Relaxed structures from a DFT study of these cases:
- an O vacancy with 2 La in place of 2 Hf beside it near the interface of amorphous HfO2 on amorphous InGaZnO4
- an O vacancy near the interface of amorphous HfO2 on amorphous InGaZnO4

They can include metastable forms and reference structures, such as a clean host or a free molecule. Learned potentials proposed many of the starting structures, and made any amorphous part.

A periodic cell (Ga20Hf38In20La2O159Zn20), relaxed in r2SCAN:
259
Lattice="11 0 0 0 11 0 0 0 26.3517" pbc="T T T"
O 7.82 1.098 0.077
O 5.995 8.451 0.123
In 1.693 9.364 0.227
O 5.158 0.12 0.467
O 4.316 5.761 0.484
Ga 0.824 4.394 0.735
O 3.382 8.309 0.713
In 9.481 2.227 0.898
O 10.345 5.65 0.945
Zn 5.212 2.056 1.003
O 0.19 8.017 1.131
Zn 6.957 7.549 1.586
O 7.58 9.811 1.567
O 7.145 5.477 1.703
In 4.81 9.598 1.822
O 0.717 10.343 1.842
In 1.848 1.086 1.908
In 9.666 9.633 1.853
O 0.719 2.882 1.989
O 1.803 5.403 2.009
Zn 7.239 0.639 2.068
O 3.636 2.173 2.187
O 6.616 2.459 2.336
Ga 8.943 5.553 2.286
In 3.589 6.64 2.267
O 8.773 7.507 2.283
Ga 0.6 6.803 2.47
O 9.243 0.888 2.624
O 9.194 3.701 2.657
Zn 2.902 3.802 2.84
Zn 6.151 4.231 2.842
O 5.333 7.782 2.784
O 3.175 10.471 2.828
O 1.933 7.849 3.157
O 4.48 4.866 3.432
O 5.809 10.9 3.37
Ga 1.586 9.645 3.556
Zn 4.193 0.967 3.709
O 10.427 5.969 3.669
Zn 8.135 2.461 3.836
In 0.077 3.886 3.802
O 10.328 9.331 3.908
O 1.231 0.638 4.09
O 7.663 5.999 4.446
In 9.11 7.649 4.49
In 10.2 0.413 4.567
O 1.978 3.972 4.552
In 5.774 7.188 4.724
Ga 6.833 10.383 4.771
O 3.642 6.774 4.896
O 6.761 3.231 5.022
O 7.281 8.66 4.965
O 8.177 0.655 5.181
O 10.18 2.614 5.159
O 3.728 1.751 5.398
O 2.061 9.433 5.421
In 3.654 4.742 5.498
Ga 7.27 4.806 5.79
In 2.033 0.611 6.078
Zn 5.435 2.133 6.061
Ga 2.982 7.976 6.067
O 5.977 0.091 6.247
O 5.636 5.57 6.226
O 9.918 7.548 6.431
O 10.957 10.733 6.459
O 4.756 8.45 6.598
Zn 0.414 8.808 6.666
Ga 10.627 3.023 6.91
Ga 7.783 0.948 7.028
O 0.136 4.749 7.199
O 8.39 4.839 7.237
Ga 9.803 6.037 7.425
O 1.813 7.407 7.359
Ga 4.92 10.11 7.379
O 3.276 4.359 7.503
O 1.004 1.886 7.597
Zn 5.559 6.935 7.616
O 9.209 2.115 7.721
O 6.492 2.158 7.694
O 3.199 10.704 7.677
Zn 1.764 5.546 7.991
O 8.496 10.619 8.088
In 10.444 0.385 8.409
O 7.207 7.201 8.535
In 7.712 3.492 8.823
O 0.721 9.607 8.814
O 5.834 10.337 8.92
O 4.43 6.428 9.048
Zn 2.172 2.198 9.068
In 7.595 9.095 9.111
Ga 4.231 4.446 9.157
O 10.344 6.558 9.152
Ga 2.518 9.986 9.255
Zn 5.591 1.28 9.39
O 4.03 2.543 9.473
O 6.069 4.52 9.692
Ga 10.944 8.219 9.777
O 2.414 5.271 9.966
O 9.295 3.853 10.074
O 3.698 8.88 10.11
O 2.369 0.471 10.295
O 7.124 2.117 10.393
In 6.327 6.503 10.415
Ga 3.209 7.034 10.356
O 9.373 8.966 10.359
O 10.134 0.865 10.452
Ga 9.686 5.552 10.589
O 1.264 2.713 10.748
O 1.41 7.682 10.781
O 6.597 8.647 11.001
In 8.174 0.565 11.198
O 5.297 0.467 11.281
O 8.212 6.278 11.34
Ga 5.012 9.639 11.267
Zn 0.818 0.423 11.45
Ga 1.843 4.287 11.486
In 3.677 1.725 11.576
In 10.267 2.751 11.632
O 4.545 6.612 11.671
O 3.713 3.844 11.803
O 10.945 4.895 11.773
Zn 6.94 3.182 12.091
In 8.564 8.218 12.239
Ga 1.139 8.164 12.574
O 1.147 9.945 12.592
O 8.294 10.295 12.747
O 8.421 2.074 12.77
Ga 4.51 5.173 12.782
O 10.43 7.599 12.982
O 4.487 9.354 12.998
O 0.209 1.47 13.114
O 6.108 4.359 13.278
O 1.652 3.9 13.364
O 3.116 1.119 13.488
O 2.091 6.925 13.509
O 7.466 7.634 13.862
Zn 5.919 8.634 13.969
La 0.181 5.614 14.071
Zn 0.19 10.568 14.066
Zn 3.455 10.342 14.305
Hf 1.696 2.231 14.384
Hf 8.118 0.373 14.485
O 4.096 5.597 14.556
O 2.03 9.051 15.072
O 6.769 10.275 15.33
O 9.729 10.526 15.269
O 5.894 2.499 15.367
Hf 5.469 4.442 15.439
Hf 2.974 7.225 15.359
Zn 8.243 7.135 15.474
O 4.76 8.161 15.522
O 8.79 1.832 15.647
O 1.155 0.414 15.722
O 0.341 2.925 15.795
O 3.05 2.892 15.856
O 1.64 5.689 15.983
O 9.858 6.124 15.954
O 6.942 5.613 16.051
O 4.303 10.802 16.105
La 8.749 3.999 16.316
Hf 10.441 1.211 16.649
Hf 4.598 1.661 16.628
Hf 5.711 9.312 16.873
Hf 1.188 9.603 16.877
O 7.474 8.163 16.971
O 10.654 8.232 17.244
O 2.296 7.834 17.301
Hf 1.775 3.506 17.424
O 5.12 4.301 17.407
Hf 0.448 6.377 17.5
O 10.828 4.365 17.689
O 10.447 10.608 17.929
O 5.035 7.573 18.032
O 5.85 1.567 18.142
O 9.368 2.121 18.233
Hf 6.603 6.203 18.213
O 0.996 1.882 18.304
O 8.071 4.634 18.284
Hf 8.952 8.825 18.282
O 2.363 10.324 18.261
O 3.394 2.421 18.361
O 2.021 5.235 18.637
O 7.887 10.499 18.625
O 5.082 9.997 18.74
Hf 3.48 8.563 19.098
Hf 5.126 3.338 19.263
O 8.009 7.252 19.262
Hf 9.756 3.931 19.389
O 10.492 6.138 19.398
Hf 9.536 0.587 19.616
Hf 2.483 0.898 19.652
O 5.681 5.373 19.783
O 1.574 7.876 19.801
Hf 6.217 0.337 19.873
O 9.888 8.878 20.091
O 6.762 2.598 20.255
O 4.471 1.361 20.424
Hf 1.312 5.846 20.446
O 0.395 0.263 20.556
O 0.419 4.056 20.746
O 8.634 4.882 20.742
O 2.87 10.036 20.655
O 9.614 2.311 20.76
O 4.177 7.697 20.771
O 4.037 3.912 20.873
O 8.056 0.259 20.982
Hf 9.183 6.823 21.003
Hf 0.703 9.223 21.126
O 2.175 2.03 21.363
O 5.912 10.026 21.558
Hf 4.585 5.799 21.671
Hf 7.429 3.641 21.798
O 0.088 7.067 21.838
Hf 0.301 2.281 21.891
O 7.783 7.914 21.915
O 2.475 6.01 22.058
Hf 4.083 9.293 22.32
Hf 4.024 2.4 22.36
O 6.434 5.303 22.351
Hf 7.823 9.865 22.447
O 10.021 9.615 22.607
O 2.002 8.764 22.66
O 3.935 0.29 22.878
O 6.058 2.489 22.927
O 8.887 5.801 23.011
O 5.012 7.479 23.18
O 8.631 2.974 23.279
O 4.075 4.358 23.27
O 0.553 0.865 23.468
O 0.332 3.45 23.536
Hf 1.443 7.034 23.521
Hf 7.172 6.814 23.643
O 8.47 0.198 24.041
O 7.235 8.838 24.175
O 3.181 2.178 24.318
Hf 9.642 4.463 24.371
Hf 10.337 10.479 24.414
O 6.069 0.344 24.563
Hf 7.231 2.049 24.603
O 3.862 9.337 24.572
O 0.019 6.069 24.673
O 2.866 6.398 24.762
Hf 4.068 0.311 24.897
O 5.804 5.878 24.925
O 0.538 8.677 24.909
Hf 1.145 2.121 25.023
Hf 3.963 4.4 25.233
O 8.362 6.439 25.41
Hf 4.492 7.466 25.369
O 8.198 3.644 25.649
O 5.514 3.081 25.731
Hf 7.204 10.086 25.826
O 10.739 0.872 25.942
O 10.694 3.408 25.942
Hf 10.074 7.324 25.93
O 2.212 3.732 26.042
O 9.255 9.33 25.952
O 2.325 0.446 26.129
Zn 6.872 4.94 26.239

A periodic cell (Ga20Hf38In20La2O159Zn20, charge -2), relaxed in r2SCAN:
259
Lattice="11 0 0 0 11 0 0 0 26.3517" pbc="T T T"
O 7.793 1.091 0.051
O 5.982 8.448 0.118
In 1.688 9.365 0.213
O 5.143 0.118 0.449
O 4.293 5.767 0.487
Ga 0.814 4.407 0.739
O 3.372 8.309 0.723
In 9.425 2.254 0.885
Zn 5.214 2.057 0.998
O 10.33 5.657 0.955
O 0.196 8.028 1.12
Zn 6.969 7.566 1.582
O 7.566 9.822 1.559
O 7.143 5.486 1.729
In 4.808 9.607 1.815
In 9.668 9.68 1.842
O 0.724 10.354 1.827
In 1.841 1.099 1.911
O 0.758 2.918 2.008
O 1.804 5.433 1.989
Zn 7.24 0.647 2.062
O 3.643 2.173 2.176
O 6.663 2.481 2.265
Ga 8.936 5.575 2.325
In 3.595 6.649 2.294
O 8.794 7.538 2.254
Ga 0.605 6.823 2.461
O 9.261 0.894 2.594
O 9.211 3.714 2.672
Zn 2.9 3.804 2.823
O 5.348 7.801 2.773
O 3.177 10.475 2.816
Zn 6.178 4.218 2.909
O 1.923 7.871 3.167
O 4.476 4.87 3.405
O 5.806 10.927 3.355
Ga 1.582 9.669 3.567
Zn 4.173 0.963 3.712
O 10.437 5.993 3.663
Zn 8.156 2.466 3.831
In 0.1 3.918 3.821
O 10.347 9.386 3.895
O 1.256 0.656 4.086
O 7.707 6.056 4.41
O 2.007 4.022 4.538
In 9.146 7.702 4.476
In 10.227 0.455 4.598
In 5.813 7.253 4.719
Ga 6.853 10.441 4.755
O 6.734 3.342 4.897
O 3.674 6.815 4.853
O 7.321 8.722 4.921
O 8.182 0.739 5.135
O 10.249 2.631 5.175
O 3.733 1.781 5.381
O 2.099 9.47 5.42
In 3.69 4.79 5.476
Ga 7.314 4.855 5.763
Zn 5.444 2.186 6.023
Ga 3.018 8.004 6.048
In 2.053 0.647 6.118
O 5.982 0.14 6.213
O 5.69 5.645 6.196
O 10.002 7.587 6.371
O 0.019 10.796 6.479
O 4.802 8.482 6.551
Zn 0.465 8.864 6.699
Ga 10.7 3.055 6.942
Ga 7.816 0.983 7.029
O 0.244 4.79 7.107
O 8.479 4.869 7.153
O 1.878 7.434 7.35
Ga 9.899 6.061 7.353
Ga 4.96 10.137 7.358
O 3.361 4.41 7.475
O 6.553 2.27 7.568
Zn 5.63 6.997 7.609
O 1.074 1.932 7.653
O 9.274 2.109 7.668
O 3.25 10.735 7.694
O 8.586 10.549 7.89
Zn 1.83 5.574 8.017
In 10.439 0.43 8.475
O 7.274 7.277 8.521
In 7.83 3.493 8.824
O 0.807 9.687 8.813
O 5.908 10.353 8.865
O 4.53 6.469 9.049
O 10.488 6.673 9.027
Ga 4.327 4.467 9.118
In 7.683 9.177 9.113
Zn 2.219 2.221 9.169
Ga 2.595 10.053 9.309
Zn 5.691 1.311 9.375
O 4.109 2.584 9.508
O 6.17 4.534 9.606
O 9.6 3.999 9.715
Ga 0.051 8.289 9.765
O 7.437 1.827 10.032
O 2.562 5.255 9.965
O 3.785 8.896 10.098
O 9.454 8.973 10.343
O 2.467 0.525 10.369
Ga 9.841 5.636 10.444
In 6.444 6.503 10.372
Ga 3.308 7.039 10.373
O 10.156 0.906 10.515
O 1.233 2.749 10.8
O 1.511 7.735 10.772
O 6.707 8.721 11.029
O 5.377 0.461 11.226
O 8.349 6.294 11.256
Ga 5.075 9.652 11.267
In 8.176 0.589 11.4
Zn 0.868 0.578 11.499
Ga 1.9 4.309 11.518
In 10.187 2.959 11.602
O 0.169 5.18 11.619
In 3.851 1.754 11.661
O 4.692 6.583 11.673
O 3.742 3.842 11.938
In 8.633 8.201 12.232
Ga 1.208 8.191 12.582
O 1.163 9.981 12.582
Zn 7.734 3.402 12.783
Ga 4.685 5.148 12.807
O 8.767 10.25 12.873
O 4.484 9.348 12.976
O 7.416 1.521 13.118
O 10.487 7.694 13.069
O 0.067 1.403 13.183
O 1.513 3.823 13.366
O 3.088 1.119 13.494
O 6.26 4.423 13.484
O 2.113 6.88 13.464
Zn 10.741 10.44 13.75
O 7.462 7.594 13.816
La 0.106 5.59 13.985
Zn 5.865 8.534 13.954
Zn 3.343 10.303 14.241
Hf 1.573 2.13 14.378
O 4.061 5.522 14.548
Hf 8 0.262 14.576
O 2.019 8.988 15.047
Hf 2.921 7.147 15.334
O 6.657 10.091 15.312
O 9.76 10.468 15.385
O 5.765 2.479 15.481
Hf 5.415 4.417 15.505
Zn 8.171 7.084 15.466
O 4.728 8.034 15.512
O 8.697 1.748 15.677
O 1.17 0.418 15.805
O 0.253 2.869 15.831
O 2.952 2.845 15.882
O 1.561 5.655 15.946
O 9.805 6.081 15.937
O 6.911 5.584 16.115
O 4.236 10.708 16.096
La 8.726 3.941 16.324
Hf 10.391 1.121 16.626
Hf 4.458 1.574 16.641
Hf 1.139 9.583 16.808
Hf 5.619 9.219 16.866
O 7.418 8.108 16.996
O 10.6 8.206 17.233
O 2.24 7.796 17.291
Hf 1.69 3.45 17.429
O 5.083 4.381 17.497
Hf 0.386 6.348 17.456
O 10.766 4.343 17.694
O 10.407 10.574 17.984
O 5.757 1.535 18.145
O 4.97 7.522 18.058
O 9.318 2.095 18.232
Hf 6.553 6.158 18.228
O 8.038 4.597 18.309
Hf 8.909 8.799 18.278
O 2.292 10.284 18.26
O 0.932 1.868 18.399
O 3.331 2.391 18.373
O 1.965 5.2 18.62
O 7.84 10.476 18.623
O 5.021 9.96 18.742
Hf 3.405 8.536 19.091
Hf 5.068 3.312 19.266
O 7.975 7.223 19.273
Hf 9.709 3.907 19.392
O 10.457 6.114 19.398
Hf 9.49 0.576 19.604
Hf 2.415 0.866 19.653
O 1.532 7.847 19.816
Hf 6.159 0.308 19.852
O 5.672 5.344 19.851
O 9.845 8.833 20.102
O 6.713 2.575 20.244
O 4.421 1.335 20.435
Hf 1.272 5.817 20.426
O 0.339 0.241 20.59
O 2.811 10.008 20.661
O 9.562 2.294 20.771
O 0.378 4.035 20.762
O 8.611 4.864 20.77
O 4.129 7.68 20.779
O 3.978 3.897 20.875
O 8.003 0.238 20.973
Hf 9.149 6.816 20.996
Hf 0.657 9.198 21.128
O 2.13 2.005 21.37
O 5.867 10.002 21.559
Hf 4.553 5.784 21.674
Hf 7.373 3.63 21.782
O 0.052 7.047 21.844
Hf 0.256 2.259 21.886
O 7.742 7.9 21.918
O 2.434 5.986 22.052
Hf 4.043 9.27 22.314
Hf 3.977 2.379 22.35
O 6.401 5.287 22.383
Hf 7.783 9.855 22.439
O 9.983 9.595 22.613
O 1.963 8.744 22.668
O 3.892 0.268 22.875
O 6.011 2.469 22.915
O 8.862 5.81 23.036
O 4.981 7.472 23.19
O 8.571 2.985 23.282
O 4.044 4.347 23.274
O 0.524 0.853 23.475
O 0.279 3.43 23.541
Hf 1.41 7.011 23.511
Hf 7.145 6.809 23.65
O 8.441 0.191 24.027
O 7.21 8.832 24.176
O 3.141 2.162 24.306
Hf 9.612 4.457 24.372
Hf 10.304 10.471 24.411
O 6.04 0.332 24.542
Hf 7.182 2.052 24.596
O 3.82 9.329 24.586
O 10.99 6.061 24.686
O 2.842 6.391 24.759
Hf 4.039 0.306 24.888
O 5.781 5.868 24.938
O 0.508 8.673 24.91
Hf 1.113 2.115 25.026
Hf 3.947 4.401 25.234
O 8.329 6.446 25.433
Hf 4.464 7.459 25.381
O 5.485 3.059 25.706
O 8.173 3.639 25.664
Hf 7.179 10.088 25.817
O 10.701 0.876 25.94
Hf 10.052 7.323 25.947
O 10.675 3.414 25.957
O 2.191 3.734 26.029
O 9.232 9.333 25.954
O 2.301 0.454 26.125
Zn 6.876 4.971 26.262

A periodic cell (Ga20Hf38In20La2O159Zn20, charge -1, net moment 1 μB), relaxed in r2SCAN:
259
Lattice="11 0 0 0 11 0 0 0 26.3517" pbc="T T T"
O 7.787 1.102 0.071
O 5.984 8.45 0.116
In 1.695 9.365 0.202
O 5.147 0.121 0.454
O 4.304 5.765 0.485
Ga 0.823 4.402 0.732
O 3.379 8.315 0.72
In 9.447 2.245 0.886
O 10.34 5.653 0.95
Zn 5.229 2.051 1.001
O 0.202 8.024 1.117
Zn 6.978 7.576 1.575
O 7.572 9.816 1.561
O 7.152 5.491 1.715
In 4.818 9.61 1.822
In 9.68 9.67 1.834
O 0.744 10.35 1.827
In 1.864 1.1 1.904
O 0.749 2.908 1.996
O 1.813 5.422 1.991
Zn 7.256 0.644 2.079
O 3.655 2.189 2.182
O 6.633 2.468 2.341
Ga 8.946 5.565 2.313
In 3.601 6.657 2.276
O 8.797 7.527 2.262
Ga 0.614 6.818 2.457
O 9.269 0.878 2.586
O 9.202 3.704 2.669
Zn 2.912 3.817 2.83
O 5.357 7.797 2.77
O 3.198 10.492 2.829
Zn 6.163 4.238 2.853
O 1.939 7.86 3.163
O 4.492 4.887 3.423
O 5.824 10.916 3.377
Ga 1.604 9.663 3.547
Zn 4.218 0.995 3.713
O 10.445 5.985 3.659
In 0.106 3.91 3.805
Zn 8.14 2.492 3.865
O 10.36 9.37 3.886
O 1.262 0.676 4.067
O 7.711 6.027 4.424
O 2.011 4.017 4.546
In 9.15 7.69 4.468
In 10.232 0.453 4.553
In 5.827 7.234 4.708
Ga 6.864 10.428 4.778
O 3.699 6.835 4.881
O 7.326 8.705 4.941
O 6.76 3.285 5.037
O 8.204 0.72 5.151
O 10.21 2.646 5.162
O 3.776 1.786 5.402
O 2.115 9.476 5.405
In 3.693 4.802 5.482
Ga 7.315 4.852 5.795
In 2.076 0.647 6.063
Zn 5.462 2.182 6.128
Ga 3.057 8.038 6.066
O 5.695 5.651 6.221
O 6.035 0.147 6.263
O 9.992 7.583 6.375
O 0.024 10.78 6.426
O 4.825 8.523 6.597
Zn 0.472 8.845 6.657
Ga 10.665 3.071 6.915
Ga 7.827 0.975 7.031
O 0.215 4.797 7.139
O 8.453 4.881 7.22
O 1.893 7.452 7.345
Ga 9.875 6.075 7.374
Ga 4.994 10.169 7.42
O 3.349 4.418 7.482
O 1.055 1.936 7.579
Zn 5.667 7.025 7.607
O 9.256 2.131 7.705
O 6.559 2.193 7.745
O 3.265 10.76 7.67
Zn 1.822 5.598 7.988
O 8.591 10.588 7.969
In 10.498 0.417 8.383
O 7.286 7.304 8.567
O 0.788 9.642 8.754
In 7.813 3.513 8.88
O 5.93 10.415 8.943
Zn 2.25 2.26 9.019
O 4.556 6.502 9.048
Ga 4.315 4.515 9.128
O 10.448 6.665 9.062
In 7.689 9.197 9.166
Ga 2.574 10.033 9.239
Zn 5.704 1.372 9.486
O 4.091 2.626 9.48
O 6.154 4.561 9.66
O 9.574 3.964 9.822
Ga 0.036 8.284 9.763
O 2.546 5.35 9.931
O 3.794 8.948 10.073
O 2.331 0.51 10.26
Ga 3.316 7.107 10.343
O 10.222 0.91 10.422
In 6.425 6.544 10.405
O 9.471 9.005 10.391
O 7.324 2.137 10.507
Ga 9.81 5.638 10.484
O 1.438 2.805 10.745
O 1.508 7.767 10.772
O 6.713 8.804 11.076
O 5.201 0.581 11.254
O 8.325 6.302 11.286
Ga 5.065 9.746 11.267
In 8.387 0.577 11.425
Zn 0.829 0.361 11.467
In 10.444 2.895 11.517
Ga 1.938 4.422 11.492
In 3.572 1.815 11.565
O 0.156 5.15 11.631
O 4.665 6.671 11.676
O 3.742 3.932 11.88
Zn 6.801 2.986 12.268
In 8.645 8.196 12.271
Ga 1.202 8.13 12.596
O 1.206 9.923 12.646
Ga 4.6 5.244 12.811
O 8.881 10.221 12.917
O 4.488 9.379 12.967
O 0.099 1.377 13.089
O 7.62 1.513 13.137
O 10.492 7.616 13.073
O 1.527 3.795 13.322
O 6.139 4.357 13.354
O 3.058 1.114 13.464
O 2.123 6.83 13.475
O 7.447 7.59 13.827
Zn 5.861 8.554 13.941
Zn 10.843 10.425 13.857
La 0.135 5.539 14.032
Zn 3.344 10.305 14.236
Hf 1.585 2.125 14.379
Hf 8.073 0.218 14.619
O 4.065 5.548 14.572
O 2.001 8.969 15.05
O 6.682 10.085 15.315
O 5.784 2.458 15.442
Hf 2.921 7.152 15.366
O 9.809 10.425 15.446
Hf 5.409 4.391 15.48
Zn 8.175 7.069 15.467
O 4.715 8.057 15.496
O 1.171 0.411 15.762
O 8.719 1.693 15.751
O 2.965 2.846 15.849
O 0.246 2.883 15.795
O 9.804 6.057 15.936
O 1.575 5.619 15.973
O 6.909 5.551 16.061
O 4.243 10.714 16.079
La 8.707 3.908 16.314
Hf 4.475 1.574 16.629
Hf 10.437 1.137 16.686
Hf 1.113 9.565 16.81
Hf 5.62 9.217 16.864
O 7.409 8.082 16.996
O 10.582 8.19 17.239
O 2.215 7.785 17.294
Hf 1.709 3.477 17.406
O 5.071 4.349 17.457
Hf 0.371 6.335 17.473
O 10.767 4.325 17.693
O 4.955 7.516 18.033
O 10.411 10.567 18.01
O 5.762 1.53 18.134
Hf 6.556 6.155 18.21
O 2.284 10.276 18.241
O 0.943 1.853 18.32
O 9.325 2.092 18.265
O 8.031 4.598 18.285
Hf 8.898 8.791 18.287
O 3.329 2.396 18.356
O 1.965 5.2 18.626
O 7.83 10.467 18.628
O 5.014 9.955 18.733
Hf 3.4 8.531 19.088
Hf 5.066 3.309 19.256
O 7.962 7.215 19.275
Hf 9.704 3.903 19.395
O 10.45 6.107 19.397
Hf 9.475 0.567 19.629
Hf 2.415 0.861 19.637
O 5.657 5.345 19.816
O 1.525 7.845 19.813
Hf 6.152 0.301 19.852
O 9.835 8.827 20.105
O 6.708 2.571 20.238
O 4.415 1.332 20.418
Hf 1.269 5.814 20.433
O 0.339 0.248 20.582
O 2.808 10.009 20.646
O 0.376 4.027 20.748
O 9.553 2.293 20.789
O 8.595 4.862 20.757
O 4.126 7.677 20.77
O 3.984 3.893 20.869
O 7.987 0.241 20.984
Hf 9.143 6.809 21.001
Hf 0.653 9.197 21.124
O 2.131 2.004 21.351
O 5.861 9.995 21.552
Hf 4.554 5.78 21.665
Hf 7.375 3.616 21.781
O 0.05 7.043 21.842
Hf 0.26 2.254 21.885
O 7.741 7.902 21.918
O 2.436 5.983 22.051
Hf 3.977 2.377 22.344
Hf 4.04 9.268 22.309
O 6.402 5.285 22.364
Hf 7.775 9.854 22.449
O 9.977 9.602 22.608
O 1.96 8.744 22.659
O 3.894 0.267 22.868
O 6.011 2.465 22.916
O 8.861 5.804 23.027
O 4.979 7.472 23.181
O 8.57 2.981 23.287
O 4.046 4.345 23.267
O 0.529 0.849 23.472
O 0.285 3.429 23.534
Hf 1.414 7.011 23.511
Hf 7.144 6.806 23.641
O 8.441 0.187 24.042
O 7.207 8.828 24.179
O 3.146 2.161 24.299
Hf 9.617 4.452 24.368
Hf 10.307 10.47 24.409
O 6.043 0.33 24.544
Hf 7.183 2.054 24.603
O 3.817 9.329 24.58
O 10.993 6.059 24.678
O 2.845 6.393 24.761
Hf 4.044 0.306 24.883
O 5.781 5.866 24.927
O 0.512 8.67 24.904
Hf 1.119 2.113 25.021
Hf 3.954 4.399 25.228
O 8.334 6.446 25.426
Hf 4.469 7.463 25.374
O 5.49 3.057 25.711
O 8.18 3.64 25.666
Hf 7.184 10.089 25.821
O 10.709 0.871 25.939
O 10.682 3.411 25.949
Hf 10.059 7.32 25.941
O 2.2 3.73 26.026
O 9.237 9.329 25.954
O 2.309 0.457 26.122
Zn 6.892 4.985 26.243
